Relaxed structures: AlAs/Zn0.4375Cd0.5625S on Ge(110)

Each layer is strained to the substrate's lattice, and an alloy is one quasirandom cell.

A superlattice of the two layers (Al32As32Cd18S32Zn14), relaxed in r2SCAN:
128
Lattice="7.9903 0 0 0 11.3 0 0 0 32.0132" pbc="T T T"
Al 3.972 0.062 1.039
As 1.996 9.943 0.996
Al 0.024 0.064 1.05
As 2 4.388 1.121
As 5.992 4.441 1.117
Al 0.023 5.778 1.067
Al 3.973 5.782 1.081
As 5.994 10.037 1.126
As 3.992 1.548 3.006
As 0.005 1.551 3.011
As 0.004 7.217 3.048
Al 1.999 2.966 3.089
Al 5.993 2.974 3.061
As 3.994 7.221 3.055
Al 1.998 8.633 3.057
Al 5.995 8.626 3.098
Al 0 0.154 5.038
Al 3.999 0.154 5.038
Al 0 5.789 5.05
Al 3.998 5.789 5.048
As 2 4.376 5.088
As 5.994 4.368 5.075
As 1.999 10.042 5.059
As 5.995 10.039 5.09
As 3.998 7.209 7.045
As 0.003 1.553 7.052
As 3.997 1.552 7.056
Al 2 2.968 7.089
Al 5.995 2.967 7.08
As 0.003 7.205 7.055
Al 1.999 8.625 7.063
Al 5.996 8.623 7.085
Al 3.996 5.797 9.043
Al 0.004 0.144 9.058
Al 3.997 0.143 9.065
As 2.001 4.381 9.09
As 5.995 4.384 9.075
Al 0.004 5.798 9.063
As 2 10.025 9.078
As 5.996 10.028 9.092
As 0.004 1.568 11.05
As 3.997 7.196 11.041
As 3.998 1.557 11.069
Al 2.004 2.977 11.103
Al 5.994 2.976 11.08
As 0.005 7.2 11.071
Al 2.003 8.617 11.09
Al 5.994 8.614 11.096
Al 0.003 0.155 13.041
Al 3.998 5.797 13.045
Al 4 0.16 13.082
As 2.001 4.368 13.136
As 5.997 4.37 13.102
Al 0.004 5.798 13.08
As 1.997 10.045 13.093
As 6.002 10.04 13.096
As 4 7.277 14.966
As 0 1.467 15.085
As 4.002 1.512 15.12
Al 1.979 2.883 15.103
Al 6.019 2.896 15.066
As 0.009 7.18 15.091
Al 1.982 8.605 15.077
Al 6.02 8.61 15.086
S 6.109 4.213 16.948
Cd 3.962 5.63 16.921
Zn 0.026 5.648 16.958
S 5.995 9.87 17.039
Zn 0.024 11.231 16.956
Zn 3.972 11.239 16.964
S 1.883 4.117 17.062
S 1.997 9.831 17.052
S 0.112 1.225 18.911
S 3.865 1.248 18.916
Zn 1.971 2.63 18.906
Cd 5.994 2.618 18.93
S 0.001 7.04 18.871
Zn 1.976 8.351 18.947
Zn 6.013 8.357 18.888
S 3.994 7.139 18.964
S 1.989 3.956 20.836
S 5.999 9.615 20.839
Cd 3.941 5.576 20.947
S 5.987 4.093 20.979
Cd 0.04 5.587 20.959
S 1.97 9.481 21.01
Cd 0.039 11.086 20.975
Cd 3.937 11.064 20.972
Cd 1.978 2.65 23.018
Cd 6.007 2.64 23.044
S 3.876 7.011 23.023
Cd 6.02 8.358 23.045
S 3.991 1.111 23.119
S 7.989 1.081 23.131
S 0.122 6.915 23.126
Zn 1.974 8.341 23.071
S 6.113 4.242 24.996
Zn 0.039 5.573 25.044
S 1.994 9.723 25.004
Zn 3.951 11.079 25.036
S 1.874 4.106 25.096
Cd 3.953 5.543 25.066
S 5.989 9.85 25.108
Zn 0.036 11.067 25.057
S 0.122 1.199 26.904
S 3.864 1.237 26.871
Zn 1.971 2.628 26.905
Cd 6.005 2.609 26.928
S 0.003 7.052 26.866
Zn 1.978 8.356 26.937
Zn 6.016 8.365 26.914
S 3.998 7.146 27.009
S 1.997 3.963 28.819
Cd 0.04 5.567 28.937
S 6.002 9.609 28.871
Cd 3.945 11.063 28.949
S 5.99 4.091 28.97
Cd 3.951 5.566 28.991
S 1.986 9.471 29.006
Cd 0.047 11.075 28.999
S 0.002 1.222 31.09
S 3.994 1.203 31.065
Cd 2.005 2.826 31.097
S 0.112 6.957 31.105
S 3.882 6.971 31.133
Zn 1.993 8.414 31.124
Cd 5.997 8.446 31.128
Cd 5.986 2.812 31.157
